Relaxed point defects in Sr2ThSi4O12 (P4/nbm)

Each is one defect in a periodic cell, named by the atoms that it adds and removes. Nearby atoms may have rearranged, and its site needn't be the most stable one. Unless it was free, the lattice is the bulk crystal's, which may come from another functional.

One Sr vacancy (O48Si16Sr7Th4, net moment 1.9 μB), relaxed in PBEsol:
75
Lattice="0 0 10.2098 0 -10.0878 -5.1049 10.0878 0 5.1049" pbc="T T T"
O 2.007 -9.496 -1.282
O 4.516 -8.028 -1.277
O 0.515 -7.031 -1.226
Sr 0.118 -4.903 -0.061
Th 2.524 -7.564 0
Sr 5.044 -5.044 0
Sr 5.185 -9.97 0.061
O 3.057 -9.573 1.226
O 0.592 -8.081 1.282
O 4.491 -7.07 1.31
O 2.06 -5.571 1.277
O 7.07 -4.491 1.31
O 6.35 -8.737 2.076
O 8.737 -6.35 2.076
O 3.736 -3.736 2.111
O 1.406 -1.406 2.168
Si 7.554 -9.761 2.605
Si 9.761 -7.554 2.605
Si 5.328 -7.535 2.607
Si 7.535 -5.328 2.607
Si 2.507 -4.762 2.604
Si 0.326 -2.552 2.605
Si 4.762 -2.507 2.604
Si 2.552 -0.326 2.605
O 8.836 -8.836 3.123
O 6.265 -6.265 3.139
O 1.225 -3.855 3.172
O 3.855 -1.225 3.172
O 2.163 -9.521 3.774
O 0.532 -7.04 3.77
O 3.049 -5.668 3.824
O 5.668 -3.049 3.824
O 9.521 -2.163 3.774
O 7.04 -0.532 3.77
O 4.509 -8.084 3.877
O 8.084 -4.509 3.877
Th 2.407 -7.681 5.105
Sr 5.044 -5.044 5.105
Th 7.681 -2.407 5.105
Sr 0 0 5.105
O 2.004 -5.578 6.333
O 5.578 -2.004 6.333
O 3.048 -9.555 6.44
O 0.567 -7.924 6.436
O 4.42 -7.039 6.386
O 7.039 -4.42 6.386
O 9.555 -3.048 6.44
O 7.924 -0.567 6.436
O 6.233 -8.863 7.038
O 8.863 -6.233 7.038
O 3.823 -3.823 7.071
O 1.252 -1.252 7.087
Si 7.536 -9.761 7.604
Si 5.326 -7.581 7.606
Si 9.761 -7.536 7.604
Si 7.581 -5.326 7.606
Si 2.553 -4.76 7.603
Si 4.76 -2.553 7.603
Si 0.327 -2.534 7.605
Si 2.534 -0.327 7.605
O 8.682 -8.682 8.042
O 6.352 -6.352 8.099
O 1.351 -3.738 8.134
O 3.738 -1.351 8.134
O 3.018 -5.597 8.9
O 8.028 -4.516 8.933
O 5.597 -3.018 8.9
O 9.496 -2.007 8.928
O 7.031 -0.515 8.983
Sr 4.903 -0.118 10.149
Th 7.564 -2.524 10.21
Sr 9.97 -5.185 10.271
O 9.573 -3.057 11.436
O 5.571 -2.06 11.487
O 8.081 -0.592 11.492
